Relaxed structures from a DFT study of an adlayer of OH on Al/Rh-terminated RhAl(110)

They can include metastable forms and reference structures, such as a clean host or a free molecule. Learned potentials proposed many of the starting structures, and made any amorphous part.

A slab (Al32HORh32), relaxed in rev-vdW-DF2 with the first 32 atoms held:
66
Lattice="10.3569 0 0 -3.4523 9.7646 0 0 0 22.5" pbc="T T F"
Rh 0.863 1.221 6
Al 3.452 1.221 6
Rh 6.042 1.221 6
Al 8.631 1.221 6
Al 0 3.662 6
Rh 2.589 3.662 6
Al 5.178 3.662 6
Rh 7.768 3.662 6
Rh -0.863 6.103 6
Al 1.726 6.103 6
Rh 4.315 6.103 6
Al 6.905 6.103 6
Al -1.726 8.544 6
Rh 0.863 8.544 6
Al 3.452 8.544 6
Rh 6.042 8.544 6
Al 0 0 8.114
Rh 2.589 0 8.114
Al 5.178 0 8.114
Rh 7.768 0 8.114
Rh -0.863 2.441 8.114
Al 1.726 2.441 8.114
Rh 4.315 2.441 8.114
Al 6.905 2.441 8.114
Al -1.726 4.882 8.114
Rh 0.863 4.882 8.114
Al 3.452 4.882 8.114
Rh 6.042 4.882 8.114
Rh -2.589 7.324 8.114
Al 0 7.324 8.114
Rh 2.589 7.324 8.114
Al 5.179 7.324 8.114
Rh 0.868 1.218 10.184
Al 3.458 1.214 10.245
Rh 6.046 1.222 10.19
Al 8.632 1.216 10.237
Al 0.004 3.662 10.237
Rh 2.595 3.66 10.188
Al 5.18 3.663 10.233
Rh 7.775 3.657 10.249
Rh -0.862 6.098 10.19
Al 1.726 6.108 10.246
Rh 4.301 6.113 10.17
Al 6.904 6.101 10.233
Al -1.719 8.541 10.245
Rh 0.866 8.542 10.188
Al 3.448 8.543 10.246
Rh 6.045 8.54 10.187
Rh 7.766 0.005 12.24
Rh -0.73 2.347 12.229
Rh 4.338 2.437 12.25
Rh 0.857 4.882 12.24
Rh 5.963 4.938 12.213
Rh -2.578 7.303 12.25
Rh 2.586 7.325 12.26
Rh -0.847 9.753 12.254
Al 1.783 2.427 12.433
Al 3.429 4.889 12.44
Al 5.164 7.343 12.44
Al -3.42 9.716 12.433
Al 6.903 2.457 12.466
Al 8.615 4.879 12.465
Al 0.008 7.324 12.455
Al 1.729 9.757 12.455
O 8.106 3.424 13.697
H 8.268 3.309 14.655

A slab (Al32HORh32), relaxed in rev-vdW-DF2 with the first 32 atoms held:
66
Lattice="10.3569 0 0 -3.4523 9.7646 0 0 0 22.5" pbc="T T F"
Rh 0.863 1.221 6
Al 3.452 1.221 6
Rh 6.042 1.221 6
Al 8.631 1.221 6
Al 0 3.662 6
Rh 2.589 3.662 6
Al 5.178 3.662 6
Rh 7.768 3.662 6
Rh -0.863 6.103 6
Al 1.726 6.103 6
Rh 4.315 6.103 6
Al 6.905 6.103 6
Al -1.726 8.544 6
Rh 0.863 8.544 6
Al 3.452 8.544 6
Rh 6.042 8.544 6
Al 0 0 8.114
Rh 2.589 0 8.114
Al 5.178 0 8.114
Rh 7.768 0 8.114
Rh -0.863 2.441 8.114
Al 1.726 2.441 8.114
Rh 4.315 2.441 8.114
Al 6.905 2.441 8.114
Al -1.726 4.882 8.114
Rh 0.863 4.882 8.114
Al 3.452 4.882 8.114
Rh 6.042 4.882 8.114
Rh -2.589 7.324 8.114
Al 0 7.324 8.114
Rh 2.589 7.324 8.114
Al 5.179 7.324 8.114
Rh 0.856 1.223 10.18
Al 3.452 1.223 10.23
Rh 6.05 1.218 10.178
Al 8.629 1.221 10.244
Rh 2.585 3.677 10.229
Al 5.18 3.66 10.243
Rh 7.769 3.662 10.188
Rh -0.859 6.093 10.191
Al 1.726 6.106 10.242
Rh 4.306 6.095 10.206
Al 6.9 6.107 10.238
Al -1.735 8.543 10.242
Rh 6.036 8.545 10.185
Rh 0.853 8.552 10.179
Al 3.456 8.554 10.239
Al 0 3.67 10.261
Rh 2.577 0.008 12.245
Rh 4.321 2.414 12.225
Rh 6.05 4.892 12.249
Rh 7.751 7.329 12.247
Rh 2.574 7.374 12.216
Rh 7.771 0.011 12.259
Rh 9.494 2.429 12.252
Rh 0.798 4.991 12.271
Al 5.181 0.008 12.442
Al 1.716 2.422 12.379
Al 6.898 2.442 12.431
Al 8.623 4.89 12.432
Al 5.167 7.335 12.436
Al -0.04 7.374 12.412
Al 6.896 9.752 12.445
Al 3.523 4.849 12.548
O 2.35 4.685 13.94
H 2.267 5.369 14.629

A slab (Al32HORh32), relaxed in rev-vdW-DF2 with the first 32 atoms held:
66
Lattice="10.3569 0 0 -3.4523 9.7646 0 0 0 22.5" pbc="T T F"
Rh 0.863 1.221 6
Al 3.452 1.221 6
Rh 6.042 1.221 6
Al 8.631 1.221 6
Al 0 3.662 6
Rh 2.589 3.662 6
Al 5.178 3.662 6
Rh 7.768 3.662 6
Rh -0.863 6.103 6
Al 1.726 6.103 6
Rh 4.315 6.103 6
Al 6.905 6.103 6
Al -1.726 8.544 6
Rh 0.863 8.544 6
Al 3.452 8.544 6
Rh 6.042 8.544 6
Al 0 0 8.114
Rh 2.589 0 8.114
Al 5.178 0 8.114
Rh 7.768 0 8.114
Rh -0.863 2.441 8.114
Al 1.726 2.441 8.114
Rh 4.315 2.441 8.114
Al 6.905 2.441 8.114
Al -1.726 4.882 8.114
Rh 0.863 4.882 8.114
Al 3.452 4.882 8.114
Rh 6.042 4.882 8.114
Rh -2.589 7.324 8.114
Al 0 7.324 8.114
Rh 2.589 7.324 8.114
Al 5.179 7.324 8.114
Rh 0.867 1.211 10.191
Al 3.453 1.224 10.242
Rh 6.032 1.213 10.206
Al 8.627 1.224 10.238
Al -0.008 3.661 10.242
Rh 2.579 3.67 10.179
Al 5.183 3.672 10.239
Rh 7.762 3.663 10.185
Rh -0.87 6.105 10.18
Al 1.726 6.105 10.23
Rh 4.324 6.1 10.179
Al 6.903 6.103 10.244
Al 3.454 8.542 10.243
Rh 6.043 8.544 10.188
Rh 0.859 8.56 10.229
Al -1.726 8.552 10.261
Rh 7.776 0.009 12.249
Rh 9.478 2.446 12.247
Rh 4.299 2.492 12.215
Rh 0.851 4.89 12.245
Rh 2.594 7.297 12.226
Rh 2.525 0.108 12.271
Rh 6.045 4.893 12.259
Rh 7.768 7.312 12.253
Al 10.349 0.008 12.432
Al 1.687 2.492 12.412
Al 6.893 2.453 12.436
Al 3.454 4.891 12.442
Al 8.623 4.87 12.445
Al -0.01 7.304 12.378
Al 5.171 7.324 12.431
Al 1.798 9.73 12.548
O 0.625 9.578 13.941
H 3.998 0.506 14.622

A slab (Al32H4O4Rh32), relaxed in rev-vdW-DF2 with the first 32 atoms held:
72
Lattice="10.3569 0 0 -3.4523 9.7646 0 0 0 22.5" pbc="T T F"
Rh 0.863 1.221 6
Al 3.452 1.221 6
Rh 6.042 1.221 6
Al 8.631 1.221 6
Al 0 3.662 6
Rh 2.589 3.662 6
Al 5.178 3.662 6
Rh 7.768 3.662 6
Rh -0.863 6.103 6
Al 1.726 6.103 6
Rh 4.315 6.103 6
Al 6.905 6.103 6
Al -1.726 8.544 6
Rh 0.863 8.544 6
Al 3.452 8.544 6
Rh 6.042 8.544 6
Al 0 0 8.114
Rh 2.589 0 8.114
Al 5.178 0 8.114
Rh 7.768 0 8.114
Rh -0.863 2.441 8.114
Al 1.726 2.441 8.114
Rh 4.315 2.441 8.114
Al 6.905 2.441 8.114
Al -1.726 4.882 8.114
Rh 0.863 4.882 8.114
Al 3.452 4.882 8.114
Rh 6.042 4.882 8.114
Rh -2.589 7.324 8.114
Al 0 7.324 8.114
Rh 2.589 7.324 8.114
Al 5.179 7.324 8.114
Rh 0.864 1.219 10.159
Al 3.469 1.208 10.211
Al 8.634 1.218 10.227
Al 5.196 3.649 10.211
Al 0.004 3.659 10.227
Rh 2.591 3.661 10.16
Al 1.73 6.1 10.227
Rh 4.317 6.102 10.159
Al 6.922 6.091 10.211
Al -1.708 8.531 10.211
Al 3.456 8.541 10.227
Rh 6.043 8.543 10.16
Rh 6.064 1.205 10.26
Rh 7.79 3.646 10.261
Rh -0.841 6.087 10.26
Rh 0.885 8.528 10.261
Rh 2.568 0.015 12.202
Rh -0.72 2.341 12.211
Rh 4.295 2.455 12.202
Rh 1.005 4.782 12.211
Rh 6.021 4.897 12.202
Rh 2.732 7.223 12.211
Rh 7.747 7.338 12.202
Rh 4.457 9.664 12.211
Al 1.782 2.402 12.413
Al 3.508 4.843 12.413
Al 5.234 7.284 12.413
Al -3.397 9.725 12.413
Al 5.145 0.024 12.556
Al 6.874 2.463 12.566
Al 8.597 4.906 12.557
Al -0.031 7.346 12.566
O 6.46 0.918 13.74
O 8.193 3.366 13.74
O -0.444 5.8 13.739
O 1.29 8.25 13.74
H 6.678 0.754 14.68
H 8.419 3.215 14.68
H -0.226 5.636 14.679
H 1.518 8.101 14.679

A slab (Al32H4O4Rh32), relaxed in rev-vdW-DF2 with the first 32 atoms held:
72
Lattice="10.3569 0 0 -3.4523 9.7646 0 0 0 22.5" pbc="T T F"
Rh 0.863 1.221 6
Al 3.452 1.221 6
Rh 6.042 1.221 6
Al 8.631 1.221 6
Al 0 3.662 6
Rh 2.589 3.662 6
Al 5.178 3.662 6
Rh 7.768 3.662 6
Rh -0.863 6.103 6
Al 1.726 6.103 6
Rh 4.315 6.103 6
Al 6.905 6.103 6
Al -1.726 8.544 6
Rh 0.863 8.544 6
Al 3.452 8.544 6
Rh 6.042 8.544 6
Al 0 0 8.114
Rh 2.589 0 8.114
Al 5.178 0 8.114
Rh 7.768 0 8.114
Rh -0.863 2.441 8.114
Al 1.726 2.441 8.114
Rh 4.315 2.441 8.114
Al 6.905 2.441 8.114
Al -1.726 4.882 8.114
Rh 0.863 4.882 8.114
Al 3.452 4.882 8.114
Rh 6.042 4.882 8.114
Rh -2.589 7.324 8.114
Al 0 7.324 8.114
Rh 2.589 7.324 8.114
Al 5.179 7.324 8.114
Rh 0.83 1.232 10.248
Al 3.437 1.223 10.205
Rh 6.045 1.22 10.161
Rh 2.556 3.674 10.248
Al 5.163 3.664 10.205
Rh 7.771 3.662 10.161
Rh -0.86 6.103 10.161
Rh 4.282 6.115 10.248
Al 6.889 6.105 10.205
Al -1.742 8.546 10.205
Rh 0.867 8.544 10.161
Rh 6.008 8.556 10.248
Al 8.635 1.249 10.258
Al 0.004 3.691 10.258
Al 1.73 6.132 10.258
Al 3.457 8.573 10.258
Rh 4.309 2.417 12.198
Rh 6.036 4.858 12.198
Rh 7.762 7.299 12.198
Rh -0.869 9.74 12.198
Rh 7.681 0.184 12.255
Rh 9.407 2.625 12.255
Rh 0.776 5.066 12.255
Rh 2.502 7.507 12.255
Al 5.139 0.064 12.391
Al 6.865 2.505 12.391
Al 8.591 4.946 12.391
Al -0.039 7.387 12.391
Al 1.779 2.337 12.496
Al 3.505 4.779 12.496
Al 5.231 7.22 12.496
Al -3.4 9.661 12.496
O 0.625 2.381 13.908
O 2.352 4.821 13.908
O 4.078 7.263 13.909
O 5.804 9.704 13.909
H 9.323 0.743 14.46
H 0.693 3.184 14.46
H 2.419 5.625 14.46
H 4.145 8.066 14.46

A slab (Al32H4O4Rh32), relaxed in rev-vdW-DF2 with the first 32 atoms held:
72
Lattice="10.3569 0 0 -3.4523 9.7646 0 0 0 22.5" pbc="T T F"
Rh 0.863 1.221 6
Al 3.452 1.221 6
Rh 6.042 1.221 6
Al 8.631 1.221 6
Al 0 3.662 6
Rh 2.589 3.662 6
Al 5.178 3.662 6
Rh 7.768 3.662 6
Rh -0.863 6.103 6
Al 1.726 6.103 6
Rh 4.315 6.103 6
Al 6.905 6.103 6
Al -1.726 8.544 6
Rh 0.863 8.544 6
Al 3.452 8.544 6
Rh 6.042 8.544 6
Al 0 0 8.114
Rh 2.589 0 8.114
Al 5.178 0 8.114
Rh 7.768 0 8.114
Rh -0.863 2.441 8.114
Al 1.726 2.441 8.114
Rh 4.315 2.441 8.114
Al 6.905 2.441 8.114
Al -1.726 4.882 8.114
Rh 0.863 4.882 8.114
Al 3.452 4.882 8.114
Rh 6.042 4.882 8.114
Rh -2.589 7.324 8.114
Al 0 7.324 8.114
Rh 2.589 7.324 8.114
Al 5.179 7.324 8.114
Rh 0.912 1.186 10.233
Al 3.47 1.212 10.217
Al 8.636 1.222 10.196
Al 0 3.656 10.197
Rh 2.577 3.666 10.171
Al 5.177 3.656 10.214
Rh 7.742 3.68 10.236
Al 1.725 6.105 10.223
Rh 4.316 6.103 10.185
Al 6.91 6.106 10.214
Al -1.712 8.531 10.217
Rh 0.872 8.538 10.189
Al 3.45 8.544 10.223
Rh 6.033 8.554 10.171
Rh 6.06 1.217 10.258
Rh -0.853 6.087 10.258
Rh 9.49 2.444 12.126
Rh 4.255 2.476 12.188
Rh 0.972 4.775 12.223
Rh 5.933 4.96 12.213
Rh 2.577 7.332 12.23
Rh 7.714 7.368 12.188
Rh -0.692 9.644 12.244
Rh 4.453 9.698 12.223
Al 3.444 4.898 12.422
Al 5.161 7.326 12.422
Al 0.055 0.013 12.469
Al 5.251 0.008 12.475
Al 1.733 2.385 12.47
Al 6.916 2.472 12.547
Al 8.605 4.861 12.547
Al 0.017 7.252 12.475
O 1.241 0.953 13.746
O 6.38 1.048 13.754
O 7.397 3.924 13.807
O -0.588 5.841 13.754
H 1.488 0.778 14.674
H 6.641 0.86 14.678
H 7.04 4.176 14.684
H -0.323 5.658 14.678

A slab (Al32H6O6Rh32), relaxed in rev-vdW-DF2 with the first 32 atoms held:
76
Lattice="10.3569 0 0 -3.4523 9.7646 0 0 0 22.5" pbc="T T F"
Rh 0.863 1.221 6
Al 3.452 1.221 6
Rh 6.042 1.221 6
Al 8.631 1.221 6
Al 0 3.662 6
Rh 2.589 3.662 6
Al 5.178 3.662 6
Rh 7.768 3.662 6
Rh -0.863 6.103 6
Al 1.726 6.103 6
Rh 4.315 6.103 6
Al 6.905 6.103 6
Al -1.726 8.544 6
Rh 0.863 8.544 6
Al 3.452 8.544 6
Rh 6.042 8.544 6
Al 0 0 8.114
Rh 2.589 0 8.114
Al 5.178 0 8.114
Rh 7.768 0 8.114
Rh -0.863 2.441 8.114
Al 1.726 2.441 8.114
Rh 4.315 2.441 8.114
Al 6.905 2.441 8.114
Al -1.726 4.882 8.114
Rh 0.863 4.882 8.114
Al 3.452 4.882 8.114
Rh 6.042 4.882 8.114
Rh -2.589 7.324 8.114
Al 0 7.324 8.114
Rh 2.589 7.324 8.114
Al 5.179 7.324 8.114
Rh 0.87 1.228 10.182
Al 3.449 1.222 10.202
Rh 6.046 1.213 10.236
Al 8.625 1.22 10.176
Al -0.003 3.677 10.215
Rh 2.547 3.695 10.239
Al 5.172 3.663 10.191
Rh 7.773 3.655 10.222
Rh -0.855 6.109 10.188
Rh 4.309 6.103 10.198
Al 6.913 6.101 10.209
Al -1.724 8.542 10.214
Rh 0.861 8.55 10.242
Al 3.451 8.533 10.194
Rh 6.046 8.522 10.18
Al 1.718 6.112 10.276
Rh -0.816 2.352 12.131
Rh 4.265 2.464 12.14
Rh 4.419 9.725 12.121
Rh 2.469 0.092 12.21
Rh 6.003 4.913 12.151
Rh -2.564 7.314 12.226
Rh 2.62 7.402 12.199
Rh 0.692 4.923 12.268
Al 6.906 9.73 12.384
Al 3.457 4.903 12.541
Al 8.55 4.869 12.472
Al 0.027 7.357 12.483
Al 5.154 0.029 12.562
Al 6.849 2.437 12.556
Al 1.713 2.456 12.584
Al 5.255 7.308 12.628
O 8.068 3.405 13.732
O 6.34 0.961 13.785
O 0.464 8.848 13.751
O 1.251 3.496 13.998
O 4.118 7.46 14.034
H 2.004 3.965 14.448
O 3.485 4.866 14.383
H 3.896 6.602 14.479
H 6.708 0.613 14.625
H 8.398 3.249 14.64
H 4.231 4.345 14.728
H 0.19 9.008 14.676

A slab (Al32H6O6Rh32), relaxed in rev-vdW-DF2 with the first 32 atoms held:
76
Lattice="10.3569 0 0 -3.4523 9.7646 0 0 0 22.5" pbc="T T F"
Rh 0.863 1.221 6
Al 3.452 1.221 6
Rh 6.042 1.221 6
Al 8.631 1.221 6
Al 0 3.662 6
Rh 2.589 3.662 6
Al 5.178 3.662 6
Rh 7.768 3.662 6
Rh -0.863 6.103 6
Al 1.726 6.103 6
Rh 4.315 6.103 6
Al 6.905 6.103 6
Al -1.726 8.544 6
Rh 0.863 8.544 6
Al 3.452 8.544 6
Rh 6.042 8.544 6
Al 0 0 8.114
Rh 2.589 0 8.114
Al 5.178 0 8.114
Rh 7.768 0 8.114
Rh -0.863 2.441 8.114
Al 1.726 2.441 8.114
Rh 4.315 2.441 8.114
Al 6.905 2.441 8.114
Al -1.726 4.882 8.114
Rh 0.863 4.882 8.114
Al 3.452 4.882 8.114
Rh 6.042 4.882 8.114
Rh -2.589 7.324 8.114
Al 0 7.324 8.114
Rh 2.589 7.324 8.114
Al 5.179 7.324 8.114
Rh 0.867 1.216 10.239
Al 3.442 1.228 10.213
Rh 6.037 1.229 10.165
Al 8.627 1.229 10.206
Al 0.003 3.66 10.193
Rh 2.595 3.659 10.24
Al 5.168 3.675 10.201
Rh 7.761 3.674 10.21
Rh -0.877 6.105 10.209
Al 1.716 6.104 10.206
Rh 4.278 6.131 10.242
Al 6.889 6.114 10.192
Al -1.742 8.549 10.201
Rh 0.854 8.545 10.164
Al 3.439 8.553 10.224
Rh 6.003 8.57 10.243
Rh 9.418 2.514 12.148
Rh 0.769 4.93 12.148
Rh 7.607 0.138 12.208
Rh 4.361 2.437 12.198
Rh 5.936 4.974 12.157
Rh 2.406 7.429 12.208
Rh 7.646 7.393 12.158
Rh -0.844 9.724 12.197
Al 5.11 0.048 12.396
Al 1.757 2.419 12.544
Al 6.885 2.545 12.491
Al -0.105 7.308 12.492
Al 10.32 0.013 12.577
Al 3.428 4.915 12.576
Al 8.59 4.912 12.641
Al 5.099 7.38 12.612
O 0.539 1.462 13.774
O 2.257 3.886 13.773
O 7.355 3.967 13.841
O -1.287 6.391 13.841
O 3.823 6.44 13.821
O 5.56 8.897 13.821
H 0.267 1.672 14.691
H 1.986 4.061 14.698
H 6.884 4.249 14.651
H -1.708 6.741 14.652
H 3.412 6.713 14.667
H 5.168 9.193 14.669

A slab (Al32H6O6Rh32), relaxed in rev-vdW-DF2 with the first 32 atoms held:
76
Lattice="10.3569 0 0 -3.4523 9.7646 0 0 0 22.5" pbc="T T F"
Rh 0.863 1.221 6
Al 3.452 1.221 6
Rh 6.042 1.221 6
Al 8.631 1.221 6
Al 0 3.662 6
Rh 2.589 3.662 6
Al 5.178 3.662 6
Rh 7.768 3.662 6
Rh -0.863 6.103 6
Al 1.726 6.103 6
Rh 4.315 6.103 6
Al 6.905 6.103 6
Al -1.726 8.544 6
Rh 0.863 8.544 6
Al 3.452 8.544 6
Rh 6.042 8.544 6
Al 0 0 8.114
Rh 2.589 0 8.114
Al 5.178 0 8.114
Rh 7.768 0 8.114
Rh -0.863 2.441 8.114
Al 1.726 2.441 8.114
Rh 4.315 2.441 8.114
Al 6.905 2.441 8.114
Al -1.726 4.882 8.114
Rh 0.863 4.882 8.114
Al 3.452 4.882 8.114
Rh 6.042 4.882 8.114
Rh -2.589 7.324 8.114
Al 0 7.324 8.114
Rh 2.589 7.324 8.114
Al 5.179 7.324 8.114
Rh 0.87 1.228 10.182
Al 3.449 1.222 10.202
Rh 6.045 1.213 10.236
Al 8.624 1.22 10.176
Al -0.004 3.677 10.215
Rh 2.546 3.695 10.238
Al 5.171 3.665 10.192
Rh 7.772 3.656 10.222
Rh -0.856 6.109 10.188
Rh 4.307 6.104 10.196
Al 6.911 6.102 10.209
Al -1.724 8.542 10.213
Al 3.45 8.534 10.194
Rh 6.046 8.522 10.181
Rh 0.86 8.55 10.242
Al 1.717 6.112 10.276
Rh -0.817 2.351 12.13
Rh 4.264 2.465 12.139
Rh 4.419 9.725 12.122
Rh 2.468 0.092 12.21
Rh 6.001 4.915 12.152
Rh -2.564 7.314 12.226
Rh 2.622 7.4 12.199
Rh 0.692 4.923 12.269
Al 6.907 9.73 12.385
Al 3.455 4.903 12.544
Al 8.549 4.87 12.471
Al 0.026 7.358 12.48
Al 5.154 0.029 12.555
Al 6.849 2.439 12.556
Al 1.712 2.455 12.583
Al 5.255 7.308 12.633
O 8.07 3.408 13.732
O 0.464 8.847 13.748
O 6.334 0.967 13.783
O 1.245 3.492 13.997
O 4.12 7.463 14.04
O 3.479 4.864 14.386
H 1.999 3.958 14.45
H 3.894 6.605 14.483
H 6.701 0.622 14.624
H 8.406 3.254 14.639
H 4.23 4.347 14.73
H 0.191 9.004 14.674

A slab (Al32H6O6Rh32), relaxed in rev-vdW-DF2 with the first 32 atoms held:
76
Lattice="10.3569 0 0 -3.4523 9.7646 0 0 0 22.5" pbc="T T F"
Rh 0.863 1.221 6
Al 3.452 1.221 6
Rh 6.042 1.221 6
Al 8.631 1.221 6
Al 0 3.662 6
Rh 2.589 3.662 6
Al 5.178 3.662 6
Rh 7.768 3.662 6
Rh -0.863 6.103 6
Al 1.726 6.103 6
Rh 4.315 6.103 6
Al 6.905 6.103 6
Al -1.726 8.544 6
Rh 0.863 8.544 6
Al 3.452 8.544 6
Rh 6.042 8.544 6
Al 0 0 8.114
Rh 2.589 0 8.114
Al 5.178 0 8.114
Rh 7.768 0 8.114
Rh -0.863 2.441 8.114
Al 1.726 2.441 8.114
Rh 4.315 2.441 8.114
Al 6.905 2.441 8.114
Al -1.726 4.882 8.114
Rh 0.863 4.882 8.114
Al 3.452 4.882 8.114
Rh 6.042 4.882 8.114
Rh -2.589 7.324 8.114
Al 0 7.324 8.114
Rh 2.589 7.324 8.114
Al 5.179 7.324 8.114
Rh 0.861 1.224 10.173
Al 3.438 1.233 10.201
Rh 6.036 1.231 10.226
Al 8.629 1.229 10.194
Rh 2.551 3.691 10.229
Al 5.167 3.669 10.208
Rh -0.851 6.084 10.176
Al 1.72 6.109 10.221
Rh 4.314 6.098 10.179
Al 6.904 6.099 10.206
Al -1.731 8.534 10.197
Rh 6.052 8.532 10.223
Rh 0.843 8.567 10.232
Al 3.451 8.562 10.184
Al 0.005 3.672 10.256
Rh 7.743 3.671 10.254
Rh 4.173 2.535 12.135
Rh 2.647 7.373 12.135
Rh 2.443 0.071 12.167
Rh 7.683 0.079 12.162
Rh -0.833 2.383 12.185
Rh 5.904 4.986 12.208
Rh -2.509 7.25 12.183
Rh 0.762 5.032 12.283
Al 0.003 7.406 12.443
Al 5.178 7.361 12.433
Al 6.864 9.735 12.425
Al 8.61 4.833 12.463
Al 5.169 0.058 12.601
Al 6.844 2.427 12.598
Al 3.411 4.916 12.589
Al 1.666 2.428 12.748
O 7.391 3.892 13.746
O 5.776 8.719 13.716
O 0.537 8.791 13.747
O 5.526 1.552 13.836
O 2.295 5.027 14.013
H 2.115 4.175 14.5
H 5 1.875 14.598
O 1.787 2.477 14.558
H 7.207 4.069 14.689
H 0.298 8.902 14.688
H 5.545 8.868 14.653
H 0.97 2.231 15.023

A slab (Al32H8O8Rh32), relaxed in rev-vdW-DF2 with the first 32 atoms held:
80
Lattice="10.3569 0 0 -3.4523 9.7646 0 0 0 22.5" pbc="T T F"
Rh 0.863 1.221 6
Al 3.452 1.221 6
Rh 6.042 1.221 6
Al 8.631 1.221 6
Al 0 3.662 6
Rh 2.589 3.662 6
Al 5.178 3.662 6
Rh 7.768 3.662 6
Rh -0.863 6.103 6
Al 1.726 6.103 6
Rh 4.315 6.103 6
Al 6.905 6.103 6
Al -1.726 8.544 6
Rh 0.863 8.544 6
Al 3.452 8.544 6
Rh 6.042 8.544 6
Al 0 0 8.114
Rh 2.589 0 8.114
Al 5.178 0 8.114
Rh 7.768 0 8.114
Rh -0.863 2.441 8.114
Al 1.726 2.441 8.114
Rh 4.315 2.441 8.114
Al 6.905 2.441 8.114
Al -1.726 4.882 8.114
Rh 0.863 4.882 8.114
Al 3.452 4.882 8.114
Rh 6.042 4.882 8.114
Rh -2.589 7.324 8.114
Al 0 7.324 8.114
Rh 2.589 7.324 8.114
Al 5.179 7.324 8.114
Rh 0.846 1.221 10.207
Al 3.421 1.202 10.223
Rh 6.035 1.237 10.207
Al 8.638 1.256 10.223
Al 5.148 3.643 10.223
Al 0.008 3.697 10.223
Rh 2.572 3.662 10.207
Rh 7.761 3.678 10.207
Rh -0.87 6.119 10.207
Al 1.734 6.139 10.223
Rh 4.298 6.104 10.207
Al 6.874 6.084 10.223
Al -1.757 8.525 10.223
Rh 6.024 8.545 10.207
Rh 0.857 8.56 10.207
Al 3.46 8.58 10.223
Rh 7.724 0.17 12.193
Rh 4.141 2.427 12.194
Rh -0.907 2.611 12.194
Rh 5.867 4.868 12.194
Rh 0.819 5.052 12.194
Rh 7.593 7.309 12.194
Rh 2.545 7.493 12.194
Rh -1.038 9.75 12.193
Al 5.222 0.062 12.482
Al 1.683 2.38 12.483
Al 6.949 2.503 12.482
Al 3.409 4.821 12.483
Al -1.683 4.944 12.482
Al 5.135 7.262 12.482
Al 0.043 7.385 12.483
Al 6.861 9.703 12.482
O 4.855 1.075 13.954
O 0.606 2.39 13.954
O 6.581 3.516 13.953
O 2.331 4.831 13.954
O -2.05 5.958 13.954
O 4.058 7.272 13.954
O -0.324 8.399 13.953
O 5.784 9.713 13.954
H 4.087 0.755 14.467
H 9.283 0.779 14.466
H 0.651 3.221 14.466
H 5.814 3.195 14.466
H 7.54 5.638 14.467
H 2.377 5.662 14.466
H -1.091 8.08 14.467
H 4.105 8.103 14.466

A slab (Al32H8O8Rh32), relaxed in rev-vdW-DF2 with the first 32 atoms held:
80
Lattice="10.3569 0 0 -3.4523 9.7646 0 0 0 22.5" pbc="T T F"
Rh 0.863 1.221 6
Al 3.452 1.221 6
Rh 6.042 1.221 6
Al 8.631 1.221 6
Al 0 3.662 6
Rh 2.589 3.662 6
Al 5.178 3.662 6
Rh 7.768 3.662 6
Rh -0.863 6.103 6
Al 1.726 6.103 6
Rh 4.315 6.103 6
Al 6.905 6.103 6
Al -1.726 8.544 6
Rh 0.863 8.544 6
Al 3.452 8.544 6
Rh 6.042 8.544 6
Al 0 0 8.114
Rh 2.589 0 8.114
Al 5.178 0 8.114
Rh 7.768 0 8.114
Rh -0.863 2.441 8.114
Al 1.726 2.441 8.114
Rh 4.315 2.441 8.114
Al 6.905 2.441 8.114
Al -1.726 4.882 8.114
Rh 0.863 4.882 8.114
Al 3.452 4.882 8.114
Rh 6.042 4.882 8.114
Rh -2.589 7.324 8.114
Al 0 7.324 8.114
Rh 2.589 7.324 8.114
Al 5.179 7.324 8.114
Rh 0.863 1.222 10.25
Al 3.439 1.228 10.208
Rh 6.031 1.233 10.198
Al 8.621 1.217 10.177
Al -0.025 3.674 10.2
Rh 2.577 3.669 10.211
Al 5.172 3.691 10.207
Rh 7.743 3.662 10.197
Rh -0.871 6.117 10.178
Al 1.716 6.123 10.2
Rh 4.266 6.14 10.246
Al 6.908 6.094 10.217
Al -1.747 8.544 10.222
Rh 6.031 8.547 10.21
Rh 0.85 8.559 10.161
Al 3.436 8.556 10.217
Rh 7.677 0.098 12.142
Rh 9.378 2.507 12.139
Rh 0.749 4.944 12.135
Rh 4.221 2.535 12.155
Rh 5.902 5 12.169
Rh 7.616 7.391 12.178
Rh 2.357 7.477 12.215
Rh -0.813 9.724 12.203
Al 5.157 0.129 12.468
Al -0.184 7.248 12.469
Al 10.347 0.023 12.602
Al 1.721 2.457 12.588
Al 6.893 2.581 12.607
Al 3.354 4.916 12.62
Al 5.06 7.402 12.6
Al -1.294 4.56 13.624
O 0.501 1.519 13.777
O 5.66 1.577 13.799
O 2.059 3.956 13.813
O 3.784 6.436 13.808
O 5.595 8.894 13.834
O 7.242 4.067 13.929
O -1.429 6.441 13.907
H 0.093 2.005 14.537
H 1.403 4.148 14.537
H 5.225 1.823 14.641
H 6.721 4.277 14.729
H 3.409 6.655 14.685
H -1.699 6.891 14.73
H 5.191 9.236 14.659
O -0.427 3.961 15.109
H -0.706 4.204 16.006
